Relaxed point defects in Hg2CdTe2Se (Cmc21)

Each is one defect in a periodic cell, named by the atoms that it adds and removes. Nearby atoms may have rearranged, and its site needn't be the most stable one. Unless it was free, the lattice is the bulk crystal's, which may come from another functional.

One interstitial F atom (Cd8FHg16Se8Te16, charge +1), loosely relaxed in r2SCAN+rVV10:
49
Lattice="0 -7.8 7.412 0 -7.8 -7.412 13.5337 0 0" pbc="T T T"
Cd 6.803 -8.886 -3.899
Hg 4.615 -5.216 -3.76
Cd 0.095 -4.951 -3.773
Hg 2.301 -9.098 -3.653
Hg 11.495 -9.18 -3.598
Hg 8.957 -5.16 -3.581
Te 11.378 -6.429 -2.913
Se 0.142 -10.403 -2.782
Te 4.658 -10.344 -2.82
Se 6.776 -6.491 -2.798
Te 2.266 -6.436 -2.834
Te 9.026 -10.228 -2.738
Se 12.745 -13.533 -0.61
Hg 2.05 -14.397 -0.365
Cd 6.518 -14.461 -0.152
Cd 6.736 -6.684 -0.158
Cd 0.072 -2.685 -0.24
Cd 13.411 -10.858 -0.109
Hg 11.392 -6.463 -0.08
Hg 4.581 -10.415 0.016
Hg 2.247 -6.567 -0.011
Hg 4.499 -2.545 -0.021
Hg 9.051 -10.209 0.085
Hg 8.792 -2.788 0.099
Hg 10.637 -14.638 0.647
Te 2.126 -9.251 0.737
Se 0.058 -5.147 0.705
Te 4.28 -13.075 0.845
Se 6.739 -9.1 0.899
Te 4.562 -5.214 0.854
Te 2.181 -1.268 0.918
Se 6.725 -1.288 0.882
Te 8.616 -12.888 0.987
Te 11.437 -9.119 0.99
Te 9.004 -5.418 1.026
Te 11.253 -1.64 0.98
F 0.397 -12.402 1.51
Cd 0.2 -4.871 3.293
Hg 2.34 -9.13 3.512
Cd 6.811 -8.927 3.529
Hg 4.811 -5.172 3.664
Hg 11.409 -9.145 3.848
Hg 9.001 -5.067 3.873
Te 2.356 -6.422 4.301
Te 4.617 -10.355 4.571
Se 0.136 -10.298 4.569
Se 6.89 -6.525 4.632
Te 11.581 -6.316 4.555
Te 9.013 -10.291 4.693

One interstitial F atom (Cd8FHg16Se8Te16, atomic moments summing to 0.7 μB), loosely relaxed in r2SCAN+rVV10:
49
Lattice="0 -7.8 7.412 0 -7.8 -7.412 13.5337 0 0" pbc="T T T"
Cd 6.787 -8.923 -3.933
Hg 4.562 -5.233 -3.756
Hg 2.207 -9.154 -3.675
Hg 11.447 -9.248 -3.591
Hg 8.934 -5.204 -3.615
Cd 0.069 -4.917 -3.624
Te 11.355 -6.47 -2.934
Se 0.093 -10.458 -2.775
Te 4.616 -10.345 -2.842
Te 8.969 -10.326 -2.81
Te 2.241 -6.481 -2.824
Se 6.745 -6.524 -2.845
Se 13.1 -13.438 -0.446
Cd 6.615 -14.467 -0.211
Hg 2.096 -14.314 -0.154
Cd 6.735 -6.698 -0.206
Hg 11.408 -6.457 -0.097
Cd 0.045 -2.665 -0.133
Cd 13.486 -10.825 -0.021
Hg 4.574 -10.378 -0.013
Hg 9.001 -10.288 0.009
Hg 2.228 -6.541 0.005
Hg 8.832 -2.69 -0.019
Hg 4.544 -2.593 -0.05
Hg 10.939 -14.485 0.543
Te 4.406 -13.059 0.837
Te 2.163 -9.202 0.792
Se 0.043 -5.153 0.78
Te 4.576 -5.24 0.85
Se 6.734 -1.284 0.845
Te 8.726 -12.958 0.944
Se 6.752 -9.101 0.879
Te 11.387 -9.14 0.878
Te 8.985 -5.35 0.864
Te 2.249 -1.301 0.912
Te 11.229 -1.562 0.979
F 0.614 -12.043 1.828
Cd 0.069 -5.029 3.421
Cd 6.778 -8.945 3.519
Hg 2.236 -9.147 3.586
Hg 11.383 -9.061 3.708
Hg 4.695 -5.191 3.668
Hg 8.988 -5.179 3.692
Te 2.333 -6.465 4.394
Te 4.577 -10.371 4.547
Te 9.01 -10.319 4.587
Se 6.826 -6.527 4.57
Te 11.369 -6.389 4.587
Se 0.033 -10.252 4.673

One interstitial F atom (Cd16FHg32Se16Te32, charge -1), relaxed in r2SCAN+rVV10:
97
Lattice="0 -15.6001 0 -13.5337 -7.8 0 0 -7.8 -14.8241" pbc="T T T"
Hg -11.332 -22.028 -14.813
Hg -8.963 -25.904 -14.725
Se -13.524 -28.542 -13.951
Te -11.322 -16.893 -13.957
Te -2.19 -16.887 -13.977
Te -4.566 -12.975 -13.966
Te -2.229 -9.103 -13.974
Te -11.358 -24.704 -13.919
Se -6.737 -24.655 -13.925
Te -8.98 -20.77 -13.927
Te -4.536 -20.794 -13.936
Se -6.769 -16.84 -13.945
Te -8.963 -13.013 -13.909
Se 0 -12.943 -13.937
Cd -13.509 -28.49 -11.306
Cd -6.735 -24.58 -11.287
Cd -6.79 -16.78 -11.292
Cd -0.004 -12.888 -11.292
Hg -2.158 -16.967 -11.161
Hg -2.209 -9.186 -11.153
Hg -11.336 -24.772 -11.094
Hg -8.961 -20.869 -11.108
Hg -4.539 -20.897 -11.114
Hg -11.307 -16.956 -11.135
Hg -8.967 -13.1 -11.082
Hg -4.571 -13.064 -11.143
Te -8.955 -25.992 -10.251
Se -13.527 -18.242 -10.286
Te -4.539 -18.195 -10.304
Se -13.528 -26.063 -10.239
Te -11.33 -22.09 -10.214
Se -6.754 -22.145 -10.243
Te -2.174 -22.114 -10.229
Te -8.97 -18.197 -10.203
Se -6.751 -14.353 -10.235
Te -11.33 -14.299 -10.182
Te -2.211 -14.301 -10.228
Te -4.552 -10.404 -10.202
Cd -13.48 -26.124 -7.589
Cd -6.762 -22.19 -7.592
Cd -6.804 -14.473 -7.575
Cd -0.018 -10.539 -7.645
Hg -4.415 -18.201 -7.503
Hg -11.325 -21.993 -7.378
Hg -2.219 -14.231 -7.392
Hg -8.939 -10.353 -7.43
Hg -4.578 -10.324 -7.363
Hg -2.143 -6.447 -7.392
Hg -8.911 -17.985 -7.35
Hg -11.248 -14.265 -7.322
Se -6.605 -16.915 -6.631
Te -11.294 -24.685 -6.535
Te -4.522 -20.832 -6.526
Te -8.953 -20.745 -6.546
Te -11.365 -16.949 -6.535
Te -2.14 -16.909 -6.512
Se -13.49 -12.951 -6.537
Te -8.929 -12.971 -6.493
Te -4.589 -13.013 -6.517
Se -0.012 -12.944 -6.541
Te -2.19 -9.121 -6.511
Se -6.766 -9.019 -6.542
F -8.958 -15.589 -4.884
Cd -7.177 -16.571 -4.05
Cd -13.528 -20.607 -3.889
Cd -6.794 -8.978 -3.892
Cd -0.03 -5.052 -3.893
Hg -8.962 -20.986 -3.738
Hg -2.285 -17.043 -3.669
Hg -11.106 -16.916 -3.725
Hg -8.923 -13.256 -3.653
Hg -4.509 -13.044 -3.688
Hg -11.339 -9.209 -3.707
Hg -2.149 -9.179 -3.673
Hg -4.578 -5.138 -3.678
Se -13.467 -18.192 -2.853
Te -4.772 -18.052 -2.936
Te -2.159 -14.315 -2.852
Te -8.976 -10.458 -2.87
Te -11.362 -22.117 -2.843
Te -11.383 -14.274 -2.795
Te -4.56 -10.363 -2.83
Se -6.734 -6.558 -2.831
Te -2.242 -6.463 -2.847
Se -0.032 -2.637 -2.819
Te -8.958 -18.339 -2.716
Se -6.67 -14.311 -2.731
Cd -0.003 -10.531 -0.227
Cd -6.768 -6.617 -0.186
Cd 0 -2.717 -0.168
Hg -4.566 -18.128 -0.149
Cd -6.773 -14.414 -0.099
Hg -8.952 -10.298 -0.071
Hg -11.321 -22.007 -0.025
Hg -2.18 -14.217 -0.04
Hg -4.578 -10.318 -0.006
Hg -2.19 -6.398 -0.027
